Relaxed surfaces of Cs2LiTaO4 (Pca21)

Miller indices refer to the conventional cell with roughly a = 12.1 Å, b = 6.0 Å, c = 17.2 Å. A slab's termination, or an adsorbate's site, needn't be the most stable one. Unless it was free, the lattice is the bulk crystal's, which may come from another functional.

A (012) slab (48 Cs, 24 Li, 96 O and 24 Ta atoms), relaxed in r2SCAN with the first 78 atoms held:
192
Lattice="12.0982 0 0 0 20.9671 0 0 0 31.1436" pbc="T T F"
Cs 9.172 6.337 12.809
Cs 8.975 16.821 12.809
Cs 0.165 0.918 13.112
Cs 6.214 0.92 13.111
Cs 5.884 11.402 13.112
Cs 11.933 11.403 13.111
Cs 3.123 5.938 13.381
Cs 2.926 16.421 13.381
O 8.728 10.219 13.544
O 9.419 20.702 13.544
O 5.832 3.913 13.779
O 11.957 4.899 13.777
O 0.218 14.396 13.779
O 6.191 15.382 13.777
Cs 9.222 2.853 14.008
O 3.38 9.021 14.007
Cs 8.925 13.336 14.008
O 2.669 19.505 14.007
Cs 0.065 7.887 14.324
Cs 6.115 7.894 14.314
Cs 5.984 18.371 14.324
Cs 12.033 18.378 14.314
Cs 3.173 2.427 14.618
Cs 2.876 12.91 14.618
Ta 8.958 9.78 15.333
Ta 9.189 20.263 15.333
Ta 0.091 4.399 15.547
Ta 6.14 4.405 15.539
O 9.43 7.987 15.488
Ta 5.958 14.883 15.547
Ta 12.007 14.889 15.539
O 8.718 18.471 15.488
O 11.881 2.577 15.692
O 7.87 5.058 15.72
Ta 2.909 9.493 15.743
O 1.314 10.44 15.69
O 6.267 13.061 15.692
O 10.278 15.542 15.72
Ta 3.14 19.977 15.743
O 4.735 20.924 15.69
O 4.923 5.719 16.035
O 1.126 16.203 16.035
O 7.887 0.386 16.077
O 1.821 4.794 16.098
O 10.26 10.87 16.077
O 4.229 15.278 16.098
O 7.363 10.056 16.24
O 10.784 20.54 16.24
O 1.838 0.084 16.51
O 4.211 10.568 16.51
O 5.908 2.915 16.618
O 10.972 5.318 16.61
Li 9.198 6.299 16.562
O 0.142 13.399 16.618
O 7.175 15.801 16.61
Li 8.949 16.782 16.562
Li 0.057 0.929 16.784
Li 6.106 0.935 16.776
O 2.679 7.965 16.772
Li 5.992 11.413 16.784
Li 12.041 11.419 16.776
O 3.37 18.449 16.772
Li 3.149 6.012 16.973
Li 2.9 16.496 16.973
Cs 9.172 2.902 17.73
Cs 8.975 13.386 17.73
Cs 5.884 7.967 18.033
Cs 11.933 7.968 18.031
Cs 0.165 18.45 18.033
Cs 6.214 18.452 18.031
Cs 3.123 2.503 18.302
Cs 2.926 12.986 18.302
O 8.728 6.784 18.464
O 9.419 17.267 18.464
O 5.832 0.478 18.699
O 11.957 1.464 18.697
O 0.218 10.961 18.699
O 6.191 11.947 18.697
O 9.098 3.364 8.732
Cs 6.36 4.576 8.686
O 9.049 13.848 8.732
Cs 11.787 15.06 8.686
Cs 9.713 6.462 8.842
Cs 3.189 9.382 8.777
Cs 8.434 16.946 8.842
Cs 2.86 19.866 8.777
O 5.611 7.418 8.869
O 0.29 8.334 8.9
O 0.438 17.902 8.869
O 5.76 18.817 8.9
Cs 6.499 0.643 9.037
Cs 11.649 11.127 9.037
O 2.698 1.809 9.114
O 3.351 12.292 9.114
Cs 11.912 1.202 9.223
Cs 6.235 11.686 9.223
Cs 2.777 5.606 9.587
Cs 3.272 16.089 9.587
Ta 9.139 2.854 10.51
Ta 9.009 13.338 10.51
Ta 6.133 7.849 10.595
Ta 12.015 18.333 10.595
O 8.73 1.045 10.671
O 4.818 3.274 10.703
Ta 0.273 7.865 10.691
O 7.939 8.302 10.709
O 9.418 11.528 10.671
O 1.231 13.757 10.703
Ta 5.776 18.349 10.691
O 10.208 18.786 10.709
Ta 3.218 2.321 10.815
O 11.936 6.07 10.811
Ta 2.831 12.805 10.815
O 6.211 16.554 10.811
O 5.069 9.269 11.163
O 0.981 19.752 11.163
O 10.803 3.103 11.292
O 2.001 8.089 11.328
O 7.344 13.587 11.292
O 4.048 18.572 11.328
O 7.881 3.898 11.38
O 10.266 14.382 11.38
O 1.924 3.429 11.572
O 5.82 6.345 11.643
O 11.112 8.898 11.592
Li 9.215 9.739 11.573
O 4.125 13.913 11.572
O 0.229 16.828 11.643
O 7.035 19.382 11.592
Li 8.932 20.222 11.573
Li 0.083 4.367 11.845
Li 5.966 14.851 11.845
O 3.437 0.813 11.867
Li 6.072 4.375 11.933
O 2.612 11.297 11.867
Li 12.075 14.858 11.933
Li 3.217 9.422 12.132
Li 2.832 19.906 12.132
Cs 8.914 9.908 18.828
Cs 9.233 20.392 18.828
O 3.331 5.494 18.88
O 2.718 15.978 18.88
Cs 6.122 4.426 19.162
Cs 12.025 14.91 19.162
Cs 0.023 4.489 19.699
Cs 6.027 14.972 19.699
Cs 2.919 9.561 19.99
Cs 3.13 20.045 19.99
Ta 8.97 6.353 20.253
Ta 9.177 16.837 20.253
O 9.216 4.515 20.38
O 8.932 14.999 20.38
Ta 6.168 0.934 20.462
Ta 0.048 1.027 20.481
Ta 11.98 11.418 20.462
Ta 6.001 11.51 20.481
O 7.885 1.63 20.586
Ta 3.025 6.03 20.62
O 10.262 12.114 20.586
Ta 3.024 16.513 20.62
O 1.452 7.025 20.693
O 6.249 9.67 20.651
O 4.597 17.508 20.693
O 11.898 20.153 20.651
O 10.425 7.328 20.835
O 7.722 17.812 20.835
O 1.757 1.572 20.955
O 4.929 2.219 21.008
O 4.292 12.056 20.955
O 1.12 12.703 21.008
Li 9.271 2.778 21.057
O 4.479 7.046 21.144
Li 8.877 13.261 21.057
O 1.571 17.53 21.144
O 7.479 6.82 21.255
Li 6.044 7.961 21.259
Li 12.088 7.997 21.325
O 10.669 17.304 21.255
Li 0.005 18.444 21.259
Li 6.06 18.481 21.325
O 10.811 1.864 21.441
O 7.336 12.348 21.441
Li 3.146 2.665 21.521
O 12.042 9.869 21.469
Li 2.903 13.148 21.521
O 6.105 20.353 21.469
O 3.014 4.518 21.679
O 3.035 15.001 21.679
Cs 9.058 9.814 22.461
Cs 9.09 20.297 22.461
Cs 5.744 4.759 22.807
Cs 0.305 15.242 22.807

A (100) slab (16 Cs, 8 Li, 32 O and 8 Ta atoms), relaxed in r2SCAN with the first 30 atoms held:
64
Lattice="6.001 0 0 0 17.1922 0 0 0 30.7299" pbc="T T F"
Li 5.75 9.685 12.465
Cs 5.629 13.973 12.489
Ta 2.75 16.131 12.456
O 3.904 8.915 12.696
O 1.032 16.794 12.686
O 5.77 2.588 13.544
O 2.737 6.215 13.527
O 3.336 15.384 14.051
O 0.351 10.462 14.239
O 1.167 13.235 15.147
Cs 6 7.475 15.2
O 4.268 12.427 15.223
Cs 2.995 1.067 15.3
Ta 5.996 3.227 15.274
Li 2.995 5.364 15.308
Cs 3.006 9.664 15.43
Li 3.006 13.961 15.422
O 1.732 3.831 15.507
Ta 0.005 11.823 15.456
Cs 0.001 16.072 15.53
O 4.834 4.639 15.582
O 5.65 1.866 16.491
O 2.665 6.788 16.679
O 0.231 11.184 17.186
O 3.264 14.811 17.203
O 2.097 0.319 18.034
O 4.969 8.198 18.044
Cs 0.372 5.377 18.241
Li 0.251 1.089 18.265
Ta 3.251 7.535 18.274
Cs 2.713 11.417 7.141
O 5.724 10.579 7.966
O 1.247 12.848 9.199
O 4.173 12.818 9.193
Ta 5.719 11.825 9.336
Cs 5.657 8.129 9.454
Li 2.726 13.837 9.658
O 3.329 6.71 10.679
O 5.735 10.936 10.975
O 2.805 14.78 11.216
Cs 2.651 11.573 11.993
O 3.868 0.403 12.145
O 0.985 8.137 12.066
Cs 5.623 5.436 12.202
Ta 2.74 7.537 12.222
Cs 2.684 3.066 12.317
Li 5.619 0.84 12.614
Li 0.382 9.436 18.116
Cs 3.317 11.662 18.413
Cs 0.378 14.032 18.528
Ta 3.261 16.133 18.508
O 2.133 8.999 18.585
Cs 3.35 2.977 18.737
O 5.016 16.733 18.664
O 3.195 6.183 19.514
O 0.266 2.34 19.755
O 2.672 15.306 20.051
Li 3.275 5.241 21.072
Cs 0.344 16.725 21.276
Ta 0.282 3.229 21.394
O 1.828 4.222 21.537
O 4.754 4.252 21.531
O 0.277 1.983 22.764
Cs 3.288 2.821 23.589

A (012) slab (48 Cs, 24 Li, 96 O and 24 Ta atoms), relaxed in r2SCAN with the first 78 atoms held:
192
Lattice="12.0982 0 0 0 20.9671 0 0 0 30.8728" pbc="T T F"
Cs 9.172 9.772 12.538
Cs 8.975 20.256 12.538
Cs 0.165 4.353 12.842
Cs 6.214 4.355 12.84
Cs 5.884 14.837 12.842
Cs 11.933 14.838 12.84
Cs 3.123 9.373 13.111
Cs 2.926 19.856 13.111
O 9.419 3.17 13.273
O 8.728 13.654 13.273
O 5.832 7.348 13.508
O 11.957 8.334 13.506
O 0.218 17.831 13.508
O 6.191 18.817 13.506
O 2.669 1.973 13.736
Cs 9.222 6.288 13.737
O 3.38 12.456 13.736
Cs 8.925 16.771 13.737
Cs 12.033 0.846 14.044
Cs 6.115 11.329 14.044
Cs 5.984 0.839 14.053
Cs 0.065 11.322 14.053
Cs 3.173 5.862 14.347
Cs 2.876 16.346 14.347
Ta 9.189 2.731 15.062
Ta 8.958 13.215 15.062
O 8.718 0.939 15.217
O 9.43 11.422 15.217
Ta 0.091 7.834 15.277
Ta 6.14 7.84 15.268
Ta 5.958 18.318 15.277
Ta 12.007 18.324 15.268
O 4.735 3.392 15.419
O 11.881 6.012 15.421
O 7.87 8.493 15.449
O 1.314 13.875 15.419
O 6.267 16.496 15.421
O 10.278 18.977 15.449
Ta 3.14 2.445 15.472
Ta 2.909 12.928 15.472
O 7.887 3.821 15.806
O 1.821 8.229 15.827
O 4.923 9.154 15.764
O 10.26 14.305 15.806
O 4.229 18.713 15.827
O 1.126 19.638 15.764
O 10.784 3.008 15.969
O 7.363 13.491 15.969
O 1.838 3.519 16.239
O 4.211 14.003 16.239
O 5.908 6.35 16.347
O 10.972 8.753 16.339
Li 9.198 9.734 16.291
O 0.142 16.834 16.347
O 7.175 19.236 16.339
Li 8.949 20.217 16.291
O 3.37 0.917 16.501
Li 0.057 4.364 16.514
Li 6.106 4.37 16.505
O 2.679 11.4 16.501
Li 5.992 14.848 16.514
Li 12.041 14.854 16.505
Li 3.149 9.447 16.702
Li 2.9 19.931 16.702
Cs 9.172 6.337 17.459
Cs 8.975 16.821 17.459
Cs 0.165 0.918 17.762
Cs 6.214 0.92 17.76
Cs 5.884 11.402 17.762
Cs 11.933 11.403 17.76
Cs 3.123 5.938 18.031
Cs 2.926 16.421 18.031
O 8.728 10.219 18.194
O 9.419 20.702 18.194
O 5.832 3.913 18.429
O 11.957 4.899 18.427
O 0.218 14.396 18.429
O 6.191 15.382 18.427
O 9.273 6.486 8.541
O 8.875 16.97 8.541
Cs 2.923 2.333 8.579
Cs 6.423 4.433 8.618
Cs 9.253 9.572 8.644
Cs 3.126 12.816 8.579
Cs 11.725 14.917 8.618
Cs 8.894 20.056 8.644
O 0.448 0.524 8.7
Cs 11.941 4.817 8.706
O 5.601 11.008 8.7
Cs 6.206 15.301 8.706
O 5.816 1.51 8.764
O 0.233 11.993 8.764
O 2.706 5.233 8.986
O 3.343 15.717 8.986
Cs 3.501 8.964 9.193
Cs 2.548 19.448 9.193
Ta 9.144 6.194 10.346
Ta 9.003 16.677 10.346
Ta 5.847 0.765 10.447
Ta 12.03 0.848 10.435
O 11.797 9.458 10.437
Ta 0.202 11.248 10.447
Ta 6.117 11.331 10.435
O 6.35 19.942 10.437
O 10.228 1.293 10.627
O 4.859 6.617 10.593
O 7.919 11.776 10.627
O 1.19 17.101 10.593
O 8.477 4.489 10.664
Ta 3.223 5.747 10.684
O 9.671 14.972 10.664
Ta 2.826 16.23 10.684
O 1.017 2.223 11.064
O 10.835 6.325 11.134
O 5.032 12.707 11.064
O 7.312 16.808 11.134
O 4.127 0.936 11.158
O 8.044 7.453 11.163
O 1.922 11.419 11.158
O 10.103 17.937 11.163
Li 8.851 2.638 11.322
Li 9.296 13.121 11.322
Li 0.098 7.765 11.442
Li 5.951 18.248 11.442
O 1.972 6.887 11.474
Li 6.151 7.824 11.521
O 5.755 9.81 11.463
O 4.078 17.371 11.474
Li 11.996 18.307 11.521
O 0.294 20.293 11.463
O 7.056 1.675 11.551
O 11.091 12.159 11.551
O 3.407 4.255 11.78
O 2.642 14.739 11.78
Li 2.866 2.347 11.856
Li 3.183 12.831 11.856
Cs 9.226 2.859 18.44
Cs 8.921 13.342 18.44
Cs 0.17 7.915 18.702
Cs 6.081 7.932 18.738
Cs 5.879 18.399 18.702
Cs 12.067 18.416 18.738
O 3.191 8.919 18.809
O 2.858 19.402 18.809
Cs 3.148 2.444 19.45
Cs 2.901 12.928 19.45
Ta 8.968 9.832 19.991
Ta 9.179 20.315 19.991
Ta 6.181 4.429 20.166
Ta 0.071 4.494 20.214
Ta 11.966 14.913 20.166
Ta 5.978 14.977 20.214
O 7.913 5.111 20.304
O 9.444 8.046 20.252
O 10.234 15.595 20.304
O 8.703 18.53 20.252
O 11.883 2.668 20.466
O 6.264 13.152 20.466
Ta 2.923 9.439 20.554
Ta 3.126 19.922 20.554
O 7.864 0.459 20.68
O 1.783 5.02 20.68
O 4.961 5.748 20.694
Li 9.335 6.237 20.683
O 1.284 10.318 20.684
O 10.283 10.943 20.68
O 4.266 15.503 20.68
O 1.088 16.232 20.694
Li 8.813 16.721 20.683
O 4.765 20.802 20.684
O 7.383 10.168 20.902
O 10.765 20.651 20.902
Li 0.075 0.905 20.992
Li 6.14 1.064 21.042
Li 5.975 11.389 20.992
Li 12.007 11.547 21.042
O 1.689 0.008 21.058
O 4.36 10.491 21.058
O 6.088 2.912 21.216
O 10.922 5.444 21.228
Li 3.186 6.107 21.223
O 12.059 13.396 21.216
O 7.225 15.928 21.228
Li 2.863 16.591 21.223
O 2.87 7.927 21.644
O 3.179 18.411 21.644
Cs 9.111 2.845 22.114
Cs 9.036 13.328 22.114
Cs 11.98 7.971 22.349
Cs 6.167 18.454 22.349
Cs 5.84 8.116 22.429
Cs 0.209 18.6 22.429

A (101) slab (32 Cs, 16 Li, 64 O and 16 Ta atoms), relaxed in r2SCAN with the first 69 atoms held:
128
Lattice="6.001 0 0 0 21.0223 0 0 0 36.0071" pbc="T T F"
O 0.231 10.194 12.427
Cs 6 6.019 12.938
Cs 2.652 0.825 12.976
Cs 3.349 11.449 13.137
Cs 6 16.72 13.208
Li 2.995 4.354 14.241
Li 5.75 20.101 14.173
Li 2.995 14.931 14.334
O 5.77 1.069 14.397
Li 0.251 9.733 14.377
O 3.904 19.338 14.427
O 2.665 6.308 14.543
O 4.834 14.179 14.528
O 4.969 8.247 14.848
O 4.834 3.919 14.883
O 2.097 9.237 15.009
O 1.732 13.563 15.054
O 1.732 3.215 15.286
O 2.737 16.651 15.302
Ta 5.996 2.587 15.444
Ta 3.251 7.836 15.418
O 5.65 11.389 15.38
O 1.032 19.155 15.413
Ta 5.996 13.203 15.592
Ta 2.75 18.48 15.607
Cs 0.372 6.052 16.633
Cs 2.995 0.835 16.707
Cs 2.995 11.422 16.814
Cs 5.629 16.734 16.876
O 5.65 2.174 17.222
O 3.264 7.506 17.242
O 3.336 18.788 17.341
O 5.77 13.676 17.374
Cs 3.349 4.306 17.923
Cs 0.001 9.5 17.885
Cs 2.652 14.93 18.084
Cs 0.001 20.201 18.155
Li 0.251 2.56 19.12
Li 3.006 7.836 19.188
O 0.231 4.55 19.344
Li 5.75 13.214 19.324
Li 3.006 18.412 19.281
O 2.097 1.797 19.374
O 3.336 9.789 19.49
O 1.167 17.661 19.475
O 1.167 7.4 19.83
O 1.032 11.728 19.795
O 3.904 12.718 19.956
O 4.268 17.044 20.001
O 4.268 6.696 20.233
O 3.264 20.133 20.249
O 0.351 14.871 20.327
O 4.969 1.614 20.36
Ta 0.005 6.068 20.391
Ta 2.75 11.317 20.365
Ta 0.005 16.684 20.539
Ta 3.251 0.939 20.554
Cs 5.629 9.534 21.58
Cs 3.006 4.317 21.654
Cs 3.006 14.903 21.761
Cs 0.372 20.216 21.823
O 0.351 5.655 22.169
O 2.737 10.987 22.189
O 2.665 1.247 22.288
O 0.231 17.157 22.321
Cs 6 12.981 22.832
Cs 2.652 7.787 22.87
Cs 3.349 18.411 23.031
Cs 6 2.66 23.102
Cs 5.985 13.43 8.3
Cs 2.931 7.745 8.376
Cs 0.179 2.47 8.973
O 1.569 5.275 9.48
O 1.765 15.342 9.496
Li 0.324 16.592 9.609
O 3.326 2.823 9.698
O 1.066 11.011 9.658
Li 3.228 0.948 9.79
Li 0.114 6.318 9.787
Li 2.922 11.302 9.845
O 0.358 18.388 9.777
O 4.412 5.731 10.013
O 1.624 0.158 10.095
O 0.566 8.092 10.247
O 4.208 9.967 10.154
O 4.794 15.639 10.155
O 4.652 20.926 10.17
O 3.505 12.982 10.281
Ta 3.023 4.523 10.364
Ta 3.192 14.8 10.546
Ta 0.007 9.823 10.619
Ta 0.232 20.057 10.573
Cs 3.219 18.41 11.144
Cs 2.988 7.838 12.005
Cs 0.311 13.31 11.996
O 2.708 4.525 12.17
O 2.749 15.079 12.317
O 0.372 19.69 12.372
Li 5.741 5.945 24.035
Li 2.951 11.301 24.04
Li 2.978 0.91 24.174
Li 5.991 16.672 24.204
O 3.98 5.046 24.325
O 5.636 7.912 24.471
O 2.495 13.148 24.549
O 4.365 15.511 24.506
O 4.807 0.293 24.628
O 4.795 10.878 24.644
O 1.712 20.511 24.741
O 1.691 10.089 24.889
O 5.524 18.405 25.049
O 1.036 4.975 25.27
Ta 5.962 9.564 25.256
O 2.694 2.484 25.383
Ta 2.928 14.74 25.399
O 1.397 15.797 25.359
Ta 0.022 20.149 25.407
Ta 2.768 4.342 25.548
Cs 0.019 13.05 26.588
Cs 5.727 2.638 26.815
O 5.779 9.52 27.101
O 3.446 14.342 27.136
O 0.027 20.459 27.236
Cs 2.964 0.13 27.312
O 3.363 4.694 27.256
Cs 5.645 6.512 27.315
Cs 3.028 10.673 27.295
Cs 5.526 16.838 27.339
